Relaxed structures from a DFT study of F at the Σ13 (510)[001] symmetric tilt grain boundary in bcc Mo

They can include metastable forms and reference structures, such as a clean host or a free molecule. Learned potentials proposed many of the starting structures, and made any amorphous part.

A periodic cell (1 F and 126 Mo atoms), relaxed in r2SCAN with the first 18 atoms held:
127
Lattice="4.7262 8.0329 0 -4.7262 8.0329 0 0 0 26.3832" pbc="T T T"
Mo -3.151 6.823 0
Mo 0 6.823 0
Mo 3.151 6.823 0
Mo -3.151 9.971 0
Mo 0 9.97 0
Mo 3.151 9.97 0
Mo 0 3.778 1.269
Mo -1.575 11.81 1.269
Mo 1.575 11.81 1.269
Mo 0 0.577 1.606
Mo -1.575 8.61 1.606
Mo 1.575 8.61 1.606
Mo 0 0.577 24.777
Mo -1.575 8.61 24.777
Mo 1.575 8.61 24.777
Mo 0 3.778 25.114
Mo -1.575 11.81 25.114
Mo 1.575 11.81 25.114
Mo -1.576 5.632 2.173
Mo 1.574 5.631 2.174
Mo -0.001 13.664 2.175
Mo -3.151 10.492 2.962
Mo -0.001 10.492 2.963
Mo 3.149 10.492 2.962
Mo -3.151 7.407 3.431
Mo -0.001 7.408 3.433
Mo 3.149 7.408 3.431
Mo -0.002 4.35 4.149
Mo -1.577 12.382 4.148
Mo 1.573 12.382 4.148
Mo -0.002 1.219 4.706
Mo -1.576 9.256 4.713
Mo 1.572 9.255 4.713
Mo -1.578 6.183 5.301
Mo 1.574 6.183 5.301
Mo -0.002 14.213 5.299
Mo -1.581 3.091 5.956
Mo 1.573 3.091 5.956
Mo -0.004 11.122 5.962
Mo -3.153 8.033 6.551
Mo -0.003 8.033 6.559
Mo 3.147 8.033 6.552
Mo -0.004 4.958 7.172
Mo -1.578 12.987 7.176
Mo 1.569 12.987 7.176
Mo -0.006 1.855 7.769
Mo -1.576 9.886 7.802
Mo 1.565 9.886 7.803
Mo -1.578 6.803 8.411
Mo 1.566 6.804 8.412
Mo -0.006 14.838 8.395
Mo -1.578 3.697 8.976
Mo 1.565 3.697 8.975
Mo -0.006 11.729 8.99
Mo -3.141 8.643 9.633
Mo 3.13 8.644 9.634
Mo -0.005 8.657 9.689
Mo -3.166 5.576 10.203
Mo -0.009 5.595 10.203
Mo 3.149 5.576 10.203
Mo -0.009 2.485 10.742
Mo -1.587 10.44 10.898
Mo 1.566 10.44 10.899
Mo -1.573 7.462 11.536
Mo 1.568 7.461 11.538
Mo -0.002 15.451 11.488
Mo -1.626 4.263 11.915
Mo 1.595 4.261 11.912
Mo -0.015 12.262 11.925
F 0.004 1.367 12.53
Mo -3.159 6.149 13.191
Mo 0 6.126 13.186
Mo 3.161 6.147 13.192
Mo 0.002 9.39 13.21
Mo -2.737 9.365 13.507
Mo 2.745 9.36 13.502
Mo 0.015 12.303 14.45
Mo -1.543 4.283 14.467
Mo 1.576 4.287 14.468
Mo -1.552 7.463 14.85
Mo 1.564 7.463 14.848
Mo 0.005 15.47 14.909
Mo 0.012 2.442 15.526
Mo -1.545 10.463 15.5
Mo 1.567 10.461 15.499
Mo -3.149 5.572 16.19
Mo 0.008 5.582 16.2
Mo 3.166 5.572 16.19
Mo -3.145 8.66 16.715
Mo 0.007 8.651 16.725
Mo 3.16 8.66 16.714
Mo -1.561 3.707 17.406
Mo 1.576 3.707 17.407
Mo 0.008 11.735 17.41
Mo -1.573 6.811 17.976
Mo 1.586 6.81 17.976
Mo 0.006 14.85 17.981
Mo 0.006 1.857 18.582
Mo -1.572 9.89 18.586
Mo 1.584 9.889 18.586
Mo 0.006 4.955 19.218
Mo -1.569 12.988 19.211
Mo 1.581 12.987 19.21
Mo -3.146 8.034 19.828
Mo 0.006 8.033 19.826
Mo 3.156 8.034 19.828
Mo -1.569 3.09 20.427
Mo 1.581 3.09 20.427
Mo 0.006 11.12 20.43
Mo -1.569 6.184 21.086
Mo 1.58 6.183 21.086
Mo 0.005 14.214 21.083
Mo 0.005 1.223 21.67
Mo -1.57 9.257 21.672
Mo 1.58 9.257 21.672
Mo 0.005 4.35 22.235
Mo -1.571 12.385 22.234
Mo 1.58 12.384 22.233
Mo -3.148 7.409 22.951
Mo 0.003 7.41 22.952
Mo 3.154 7.409 22.951
Mo -3.147 10.493 23.422
Mo 0.003 10.492 23.422
Mo 3.154 10.493 23.422
Mo -1.574 5.631 24.21
Mo 1.578 5.631 24.21
Mo 0.001 13.664 24.209

A periodic cell (1 F and 126 Mo atoms), relaxed in r2SCAN with the first 18 atoms held:
127
Lattice="4.7262 8.0329 0 -4.7262 8.0329 0 0 0 26.3832" pbc="T T T"
Mo -3.151 6.823 0
Mo 0 6.823 0
Mo 3.151 6.823 0
Mo -3.151 9.971 0
Mo 0 9.97 0
Mo 3.151 9.97 0
Mo 0 3.778 1.269
Mo -1.575 11.81 1.269
Mo 1.575 11.81 1.269
Mo 0 0.577 1.606
Mo -1.575 8.61 1.606
Mo 1.575 8.61 1.606
Mo 0 0.577 24.777
Mo -1.575 8.61 24.777
Mo 1.575 8.61 24.777
Mo 0 3.778 25.114
Mo -1.575 11.81 25.114
Mo 1.575 11.81 25.114
Mo -1.576 5.631 2.183
Mo 1.575 5.63 2.184
Mo -0.001 13.663 2.185
Mo -3.152 10.492 2.97
Mo 0 10.492 2.97
Mo 3.151 10.492 2.97
Mo -3.151 7.409 3.444
Mo 0 7.409 3.443
Mo 3.15 7.41 3.444
Mo -0.001 4.349 4.159
Mo -1.577 12.383 4.158
Mo 1.574 12.382 4.158
Mo -0.001 1.222 4.727
Mo -1.576 9.259 4.725
Mo 1.573 9.259 4.725
Mo -1.577 6.184 5.316
Mo 1.574 6.184 5.316
Mo -0.002 14.214 5.311
Mo -1.578 3.089 5.976
Mo 1.573 3.088 5.975
Mo -0.002 11.12 5.972
Mo -3.152 8.035 6.577
Mo -0.002 8.035 6.574
Mo 3.149 8.035 6.577
Mo -0.003 4.954 7.183
Mo -1.577 12.988 7.186
Mo 1.571 12.988 7.185
Mo -0.004 1.855 7.823
Mo -1.581 9.886 7.828
Mo 1.573 9.886 7.829
Mo -1.578 6.808 8.43
Mo 1.572 6.809 8.43
Mo -0.003 14.848 8.417
Mo -1.569 3.689 9.004
Mo 1.561 3.689 9.002
Mo -0.004 11.729 8.997
Mo -3.157 8.66 9.713
Mo -0.003 8.657 9.703
Mo 3.151 8.661 9.713
Mo -3.157 5.575 10.204
Mo -0.004 5.585 10.198
Mo 3.148 5.577 10.204
Mo -0.006 2.407 10.894
Mo -1.577 10.451 10.929
Mo 1.564 10.451 10.931
Mo -0.001 15.464 11.532
Mo -1.564 7.463 11.573
Mo 1.562 7.464 11.574
Mo -1.63 4.311 11.902
Mo 1.611 4.314 11.898
Mo -0.01 12.275 11.928
F 0.004 2.234 13.192
Mo -3.173 6.121 13.192
Mo 0.002 6.096 13.192
Mo 3.177 6.119 13.193
Mo -2.834 9.223 13.19
Mo 2.838 9.224 13.193
Mo -0.002 9.381 13.193
Mo -1.609 4.312 14.486
Mo 1.632 4.313 14.485
Mo 0.013 12.276 14.457
Mo -1.558 7.463 14.812
Mo 1.569 7.464 14.81
Mo 0.004 15.465 14.852
Mo 0.008 2.407 15.49
Mo -1.562 10.452 15.454
Mo 1.579 10.45 15.454
Mo -3.146 5.577 16.18
Mo 0.006 5.585 16.186
Mo 3.159 5.575 16.179
Mo -3.148 8.66 16.67
Mo 0.006 8.657 16.681
Mo 3.16 8.659 16.671
Mo -1.56 3.69 17.382
Mo 1.571 3.689 17.381
Mo 0.006 11.73 17.388
Mo -1.57 6.811 17.955
Mo 1.58 6.811 17.955
Mo 0.005 14.85 17.968
Mo 0.004 1.857 18.561
Mo -1.573 9.887 18.556
Mo 1.581 9.887 18.556
Mo 0.004 4.955 19.2
Mo -1.57 12.989 19.197
Mo 1.578 12.988 19.198
Mo -3.146 8.035 19.807
Mo 0.004 8.036 19.809
Mo 3.155 8.036 19.807
Mo -1.571 3.089 20.409
Mo 1.58 3.089 20.409
Mo 0.005 11.121 20.413
Mo -1.571 6.184 21.069
Mo 1.58 6.184 21.069
Mo 0.004 14.214 21.073
Mo 0.004 1.221 21.656
Mo -1.571 9.258 21.658
Mo 1.578 9.258 21.658
Mo 0.003 4.349 22.224
Mo -1.572 12.383 22.225
Mo 1.579 12.383 22.225
Mo -3.148 7.41 22.94
Mo 0.003 7.41 22.941
Mo 3.153 7.411 22.94
Mo -3.148 10.493 23.413
Mo 0.003 10.493 23.414
Mo 3.154 10.493 23.413
Mo -1.574 5.631 24.201
Mo 1.577 5.631 24.2
Mo 0.002 13.664 24.2

A slab (1 F and 126 Mo atoms), relaxed in r2SCAN with the first 18 atoms held:
127
Lattice="4.7262 8.0329 0 -4.7262 8.0329 0 0 0 38.15" pbc="T T F"
Mo -0.001 0.581 16.855
Mo -1.576 8.614 16.855
Mo 1.574 8.614 16.855
Mo -0.001 3.778 17.191
Mo -1.576 11.811 17.191
Mo 1.574 11.811 17.191
Mo -3.152 6.834 18.464
Mo -0.001 6.834 18.464
Mo 3.15 6.834 18.464
Mo -3.152 9.975 18.459
Mo -0.001 9.975 18.459
Mo 3.15 9.975 18.459
Mo -0.001 3.777 19.731
Mo -1.576 11.81 19.731
Mo 1.574 11.81 19.731
Mo -0.001 0.579 20.065
Mo -1.576 8.612 20.065
Mo 1.574 8.612 20.065
F -0.002 4.356 4.917
Mo -1.497 4.226 6.436
Mo 1.495 4.226 6.436
Mo -0.001 12.261 6.501
Mo -1.589 7.411 7.12
Mo 1.589 7.409 7.12
Mo -0.001 15.406 7.107
Mo -1.589 10.578 7.517
Mo 1.588 10.577 7.517
Mo -0.001 2.493 7.59
Mo -3.144 5.572 8.104
Mo -0.001 5.58 8.144
Mo 3.143 5.572 8.104
Mo -3.138 8.619 8.734
Mo -0.001 8.629 8.731
Mo 3.137 8.62 8.734
Mo -1.583 3.692 9.395
Mo 1.581 3.692 9.395
Mo -0.001 11.722 9.395
Mo -1.579 6.792 10.063
Mo 1.578 6.792 10.063
Mo -0.001 14.825 10.064
Mo -0.001 1.844 10.622
Mo -1.573 9.874 10.614
Mo 1.571 9.874 10.615
Mo -0.001 4.948 11.229
Mo -1.574 12.978 11.222
Mo 1.573 12.978 11.222
Mo -3.153 8.028 11.869
Mo -0.001 8.03 11.87
Mo 3.152 8.028 11.869
Mo -1.577 3.086 12.459
Mo 1.575 3.086 12.459
Mo -0.001 11.121 12.46
Mo -1.576 6.177 13.141
Mo 1.574 6.177 13.141
Mo -0.001 14.211 13.142
Mo -0.001 1.226 13.721
Mo -1.576 9.259 13.718
Mo 1.575 9.259 13.718
Mo -0.001 4.348 14.281
Mo -1.576 12.381 14.28
Mo 1.574 12.381 14.279
Mo -3.152 7.411 15.008
Mo -0.001 7.41 15.007
Mo 3.15 7.411 15.008
Mo -3.151 10.495 15.477
Mo -0.001 10.494 15.478
Mo 3.15 10.495 15.477
Mo -1.577 5.631 16.269
Mo 1.575 5.631 16.269
Mo -0.001 13.664 16.269
Mo -1.576 5.631 20.657
Mo 1.575 5.631 20.657
Mo -0.001 13.664 20.657
Mo -3.152 10.5 21.437
Mo -0.001 10.5 21.437
Mo 3.15 10.5 21.437
Mo -3.152 7.413 21.91
Mo -0.001 7.413 21.91
Mo 3.15 7.413 21.91
Mo -0.001 4.351 22.64
Mo -1.576 12.384 22.64
Mo 1.575 12.384 22.64
Mo -0.001 1.23 23.199
Mo -1.576 9.263 23.199
Mo 1.575 9.263 23.199
Mo -1.576 6.188 23.797
Mo 1.575 6.188 23.797
Mo -0.001 14.221 23.797
Mo -1.576 3.101 24.465
Mo 1.575 3.101 24.465
Mo -0.001 11.134 24.465
Mo -3.152 8.033 25.034
Mo -0.001 8.033 25.034
Mo 3.15 8.033 25.034
Mo -0.001 4.952 25.68
Mo -1.576 12.985 25.68
Mo 1.575 12.985 25.68
Mo -0.001 1.86 26.3
Mo -1.576 9.893 26.3
Mo 1.575 9.893 26.3
Mo -1.576 6.803 26.916
Mo 1.575 6.803 26.916
Mo -0.001 14.836 26.916
Mo -1.576 3.706 27.545
Mo 1.575 3.707 27.545
Mo -0.001 11.739 27.545
Mo -3.152 8.656 28.105
Mo -0.001 8.656 28.105
Mo 3.15 8.656 28.105
Mo -3.152 5.551 28.746
Mo -0.001 5.551 28.746
Mo 3.15 5.551 28.746
Mo -0.001 2.462 29.432
Mo -1.576 10.495 29.432
Mo 1.575 10.495 29.432
Mo -1.576 7.44 30.032
Mo 1.575 7.44 30.032
Mo -0.001 15.472 30.033
Mo -1.576 4.396 30.626
Mo 1.575 4.396 30.626
Mo -0.001 12.429 30.626
Mo -3.15 9.254 31.053
Mo -0.002 9.25 31.053
Mo 3.149 9.257 31.053
Mo -0.001 6.091 31.65
Mo -3.151 6.09 31.65
Mo 3.15 6.089 31.65

A slab (1 F and 126 Mo atoms), relaxed in r2SCAN with the first 18 atoms held:
127
Lattice="4.7262 8.0329 0 -4.7262 8.0329 0 0 0 38.15" pbc="T T F"
Mo -0.001 0.581 16.855
Mo -1.576 8.614 16.855
Mo 1.574 8.614 16.855
Mo -0.001 3.778 17.191
Mo -1.576 11.811 17.191
Mo 1.574 11.811 17.191
Mo -3.152 6.834 18.464
Mo -0.001 6.834 18.464
Mo 3.15 6.834 18.464
Mo -3.152 9.975 18.459
Mo -0.001 9.975 18.459
Mo 3.15 9.975 18.459
Mo -0.001 3.777 19.731
Mo -1.576 11.81 19.731
Mo 1.574 11.81 19.731
Mo -0.001 0.579 20.065
Mo -1.576 8.612 20.065
Mo 1.574 8.612 20.065
Mo -1.576 4.218 6.504
Mo 1.574 4.22 6.505
Mo -0.001 12.251 6.505
Mo -1.575 7.398 7.107
Mo 1.575 7.391 7.107
Mo -0.003 15.43 7.107
Mo -0.001 2.527 7.527
Mo -1.576 10.56 7.527
Mo 1.574 10.56 7.526
Mo -3.152 5.578 8.117
Mo -0.001 5.578 8.118
Mo 3.15 5.578 8.118
Mo -3.152 8.632 8.733
Mo -0.001 8.633 8.733
Mo 3.15 8.633 8.733
Mo -1.577 3.69 9.406
Mo 1.574 3.69 9.406
Mo -0.001 11.723 9.406
Mo -1.577 6.794 10.054
Mo 1.574 6.794 10.054
Mo -0.001 14.827 10.054
Mo -0.001 1.839 10.616
Mo -1.577 9.872 10.616
Mo 1.574 9.872 10.616
Mo -0.001 4.946 11.225
Mo -1.577 12.979 11.225
Mo 1.574 12.98 11.225
Mo -3.152 8.028 11.87
Mo -0.001 8.028 11.87
Mo 3.15 8.028 11.87
Mo -1.577 3.087 12.463
Mo 1.574 3.087 12.464
Mo -0.001 11.12 12.463
Mo -1.576 6.18 13.14
Mo 1.574 6.18 13.14
Mo -0.001 14.213 13.14
Mo -0.001 1.227 13.718
Mo -1.577 9.26 13.718
Mo 1.574 9.26 13.718
Mo -0.001 4.349 14.279
Mo -1.577 12.382 14.279
Mo 1.574 12.382 14.279
Mo -3.152 7.412 15.007
Mo -0.001 7.412 15.007
Mo 3.15 7.412 15.007
Mo -3.152 10.495 15.478
Mo -0.001 10.495 15.478
Mo 3.15 10.495 15.478
Mo -1.576 5.632 16.269
Mo 1.574 5.632 16.269
Mo -0.001 13.665 16.269
Mo -1.577 5.63 20.656
Mo 1.575 5.63 20.655
Mo -0.001 13.663 20.656
Mo -3.152 10.498 21.438
Mo -0.001 10.498 21.436
Mo 3.15 10.498 21.436
Mo -3.152 7.41 21.909
Mo -0.001 7.411 21.91
Mo 3.15 7.411 21.91
Mo -0.001 4.348 22.64
Mo -1.576 12.381 22.64
Mo 1.575 12.382 22.64
Mo -0.001 1.227 23.198
Mo -1.576 9.26 23.198
Mo 1.575 9.259 23.198
Mo -1.576 6.184 23.796
Mo 1.575 6.184 23.793
Mo -0.002 14.217 23.796
Mo -1.577 3.095 24.463
Mo 1.575 3.096 24.467
Mo 0 11.128 24.463
Mo -3.152 8.031 25.034
Mo -0.001 8.03 25.039
Mo 3.15 8.03 25.039
Mo 0 4.948 25.678
Mo -1.578 12.981 25.678
Mo 1.575 12.983 25.677
Mo 0 1.855 26.302
Mo -1.577 9.888 26.302
Mo 1.575 9.886 26.297
Mo -1.579 6.801 26.917
Mo 1.574 6.798 26.91
Mo 0.001 14.834 26.918
Mo -1.571 3.701 27.537
Mo 1.575 3.702 27.542
Mo -0.006 11.734 27.537
Mo -3.152 8.652 28.113
Mo -0.007 8.651 28.119
Mo 3.156 8.651 28.119
Mo -3.152 5.541 28.734
Mo -0.012 5.537 28.738
Mo 3.161 5.537 28.738
Mo 0.002 2.447 29.444
Mo -1.579 10.48 29.444
Mo 1.575 10.49 29.401
Mo -1.568 7.436 30.044
Mo 1.574 7.399 30.002
Mo -0.009 15.469 30.045
Mo -1.572 4.385 30.612
Mo 1.575 4.386 30.635
Mo -0.006 12.418 30.612
Mo -3.151 9.263 31.046
Mo 0.114 9.258 31.13
Mo 3.034 9.26 31.13
Mo -3.152 6.092 31.634
Mo -0.014 6.058 31.646
Mo 3.162 6.057 31.646
F 1.575 9.462 32.672

A slab (1 F and 126 Mo atoms), relaxed in r2SCAN with the first 18 atoms held:
127
Lattice="4.7262 8.0329 0 -4.7262 8.0329 0 0 0 38.15" pbc="T T F"
Mo -0.001 0.581 16.855
Mo -1.576 8.614 16.855
Mo 1.574 8.614 16.855
Mo -0.001 3.778 17.191
Mo -1.576 11.811 17.191
Mo 1.574 11.811 17.191
Mo -3.152 6.834 18.464
Mo -0.001 6.834 18.464
Mo 3.15 6.834 18.464
Mo -3.152 9.975 18.459
Mo -0.001 9.975 18.459
Mo 3.15 9.975 18.459
Mo -0.001 3.777 19.731
Mo -1.576 11.81 19.731
Mo 1.574 11.81 19.731
Mo -0.001 0.579 20.065
Mo -1.576 8.612 20.065
Mo 1.574 8.612 20.065
Mo -1.576 4.217 6.504
Mo 1.574 4.219 6.505
Mo -0.001 12.25 6.504
Mo -1.576 7.396 7.107
Mo 1.575 7.393 7.107
Mo -0.002 15.428 7.107
Mo -0.001 2.526 7.527
Mo -1.576 10.559 7.527
Mo 1.575 10.559 7.526
Mo -3.152 5.577 8.118
Mo -0.001 5.577 8.118
Mo 3.15 5.577 8.118
Mo -3.152 8.632 8.733
Mo -0.001 8.632 8.733
Mo 3.15 8.632 8.733
Mo -1.576 3.689 9.406
Mo 1.574 3.689 9.406
Mo -0.001 11.722 9.406
Mo -1.576 6.793 10.053
Mo 1.574 6.793 10.054
Mo -0.001 14.826 10.053
Mo -0.001 1.839 10.616
Mo -1.576 9.872 10.615
Mo 1.574 9.872 10.616
Mo -0.001 4.946 11.225
Mo -1.576 12.979 11.225
Mo 1.574 12.979 11.225
Mo -3.152 8.027 11.87
Mo -0.001 8.027 11.87
Mo 3.15 8.027 11.87
Mo -1.576 3.086 12.463
Mo 1.574 3.086 12.463
Mo -0.001 11.119 12.463
Mo -1.576 6.179 13.14
Mo 1.574 6.179 13.14
Mo -0.001 14.213 13.14
Mo -0.001 1.227 13.719
Mo -1.576 9.26 13.718
Mo 1.574 9.26 13.718
Mo -0.001 4.349 14.279
Mo -1.576 12.381 14.279
Mo 1.574 12.381 14.279
Mo -3.152 7.411 15.007
Mo -0.001 7.411 15.007
Mo 3.15 7.411 15.007
Mo -3.152 10.495 15.478
Mo -0.001 10.495 15.478
Mo 3.15 10.495 15.478
Mo -1.576 5.631 16.269
Mo 1.574 5.631 16.269
Mo -0.001 13.664 16.268
Mo -1.576 5.629 20.656
Mo 1.574 5.629 20.656
Mo -0.001 13.664 20.655
Mo -3.151 10.498 21.437
Mo -0.001 10.498 21.436
Mo 3.15 10.498 21.437
Mo -3.152 7.41 21.909
Mo -0.001 7.41 21.91
Mo 3.15 7.41 21.909
Mo -0.001 4.348 22.64
Mo -1.576 12.38 22.64
Mo 1.574 12.38 22.64
Mo -0.001 1.227 23.196
Mo -1.576 9.259 23.199
Mo 1.574 9.259 23.199
Mo -1.575 6.184 23.795
Mo 1.574 6.184 23.795
Mo -0.001 14.216 23.795
Mo -1.578 3.096 24.466
Mo 1.576 3.096 24.466
Mo -0.001 11.128 24.463
Mo -3.151 8.028 25.032
Mo -0.001 8.029 25.039
Mo 3.15 8.028 25.032
Mo -0.001 4.949 25.683
Mo -1.577 12.98 25.679
Mo 1.575 12.98 25.679
Mo -0.001 1.857 26.302
Mo -1.576 9.889 26.301
Mo 1.575 9.889 26.301
Mo -1.576 6.797 26.91
Mo 1.575 6.797 26.91
Mo -0.001 14.828 26.91
Mo -1.575 3.703 27.546
Mo 1.573 3.703 27.546
Mo -0.001 11.725 27.55
Mo -3.156 8.653 28.097
Mo -0.001 8.655 28.119
Mo 3.154 8.653 28.097
Mo -3.161 5.533 28.737
Mo 3.159 5.533 28.737
Mo -0.001 5.543 28.76
Mo -0.001 2.451 29.446
Mo -1.579 10.479 29.442
Mo 1.578 10.479 29.442
Mo -1.597 7.428 29.993
Mo 1.595 7.428 29.993
Mo -0.001 15.452 30.032
Mo -1.57 4.404 30.634
Mo 1.568 4.404 30.634
Mo -0.001 12.398 30.629
Mo -3.154 9.269 31.042
Mo 3.153 9.269 31.042
Mo -0.001 9.133 31.155
Mo -3.166 6.048 31.645
Mo 3.165 6.048 31.645
Mo -0.001 6.253 31.668
F -0.001 7.989 32.949

A slab (1 F and 125 Mo atoms), relaxed in r2SCAN with the first 18 atoms held:
126
Lattice="4.7262 8.0329 0 -4.7262 8.0329 0 0 0 38.15" pbc="T T F"
Mo -0.001 0.581 16.855
Mo -1.576 8.614 16.855
Mo 1.574 8.614 16.855
Mo -0.001 3.778 17.191
Mo -1.576 11.811 17.191
Mo 1.574 11.811 17.191
Mo -3.152 6.834 18.464
Mo -0.001 6.834 18.464
Mo 3.15 6.834 18.464
Mo -3.152 9.975 18.459
Mo -0.001 9.975 18.459
Mo 3.15 9.975 18.459
Mo -0.001 3.777 19.731
Mo -1.576 11.81 19.731
Mo 1.574 11.81 19.731
Mo -0.001 0.579 20.065
Mo -1.576 8.612 20.065
Mo 1.574 8.612 20.065
Mo -1.576 4.217 6.505
Mo 1.575 4.218 6.505
Mo -0.001 12.25 6.505
Mo -1.576 7.396 7.107
Mo 1.575 7.393 7.107
Mo -0.002 15.428 7.107
Mo -0.001 2.526 7.527
Mo -1.576 10.559 7.527
Mo 1.575 10.559 7.526
Mo -3.152 5.577 8.118
Mo -0.001 5.577 8.118
Mo 3.15 5.577 8.118
Mo -3.152 8.632 8.733
Mo -0.001 8.632 8.733
Mo 3.15 8.632 8.733
Mo -1.576 3.689 9.406
Mo 1.575 3.689 9.406
Mo -0.001 11.722 9.406
Mo -1.576 6.793 10.054
Mo 1.575 6.793 10.054
Mo -0.001 14.826 10.053
Mo -0.001 1.839 10.615
Mo -1.576 9.871 10.615
Mo 1.575 9.872 10.615
Mo -0.001 4.946 11.225
Mo -1.576 12.979 11.225
Mo 1.575 12.979 11.225
Mo -3.152 8.028 11.87
Mo -0.001 8.028 11.87
Mo 3.15 8.028 11.87
Mo -1.576 3.087 12.463
Mo 1.575 3.087 12.463
Mo -0.001 11.12 12.464
Mo -1.576 6.18 13.14
Mo 1.575 6.18 13.14
Mo -0.001 14.213 13.139
Mo -0.001 1.227 13.718
Mo -1.576 9.26 13.718
Mo 1.575 9.26 13.718
Mo -0.001 4.349 14.279
Mo -1.577 12.381 14.279
Mo 1.575 12.382 14.279
Mo -3.152 7.411 15.007
Mo -0.001 7.411 15.007
Mo 3.15 7.411 15.007
Mo -3.152 10.495 15.478
Mo -0.001 10.495 15.479
Mo 3.15 10.495 15.479
Mo -1.576 5.631 16.268
Mo 1.575 5.631 16.268
Mo -0.001 13.664 16.268
Mo -1.576 5.63 20.657
Mo 1.574 5.63 20.657
Mo -0.002 13.664 20.652
Mo -3.153 10.498 21.438
Mo -0.002 10.496 21.439
Mo 3.15 10.497 21.439
Mo -3.153 7.411 21.914
Mo -0.002 7.409 21.908
Mo 3.149 7.411 21.916
Mo 0 4.349 22.644
Mo -1.576 12.381 22.64
Mo 1.575 12.381 22.639
Mo -0.001 1.226 23.192
Mo -1.577 9.259 23.201
Mo 1.574 9.259 23.203
Mo -1.575 6.183 23.798
Mo 1.575 6.182 23.799
Mo 0 14.216 23.787
Mo -1.576 3.094 24.462
Mo 1.571 3.093 24.461
Mo -0.003 11.13 24.463
Mo -3.15 8.028 25.043
Mo 0.001 8.026 25.029
Mo 3.152 8.029 25.045
Mo -0.001 4.952 25.697
Mo -1.579 12.98 25.681
Mo 1.575 12.981 25.68
Mo 0.002 1.861 26.292
Mo -1.572 9.887 26.306
Mo 1.575 9.883 26.308
Mo -1.566 6.797 26.913
Mo 1.565 6.791 26.92
Mo -0.002 14.834 26.899
Mo -1.572 3.708 27.531
Mo 1.568 3.705 27.537
Mo -0.003 11.733 27.532
Mo -0.001 8.626 28.1
Mo -3.149 8.652 28.111
Mo 3.146 8.666 28.112
Mo -3.143 5.546 28.743
Mo 0.009 5.548 28.825
Mo 3.141 5.546 28.754
Mo -1.579 10.509 29.432
Mo 1.571 10.495 29.427
Mo -0.01 2.471 29.452
Mo 1.611 7.436 30.027
Mo -1.558 7.451 30.026
Mo 0.032 15.484 29.998
Mo -1.681 4.377 30.53
Mo 1.587 4.319 30.581
Mo -0.014 12.455 30.575
Mo 0.01 9.248 31.035
Mo -3.136 9.208 31.064
Mo 3.211 9.188 31.066
Mo -3.23 6.17 31.625
Mo 3.12 6.057 31.669
F 1.749 4.88 32.659
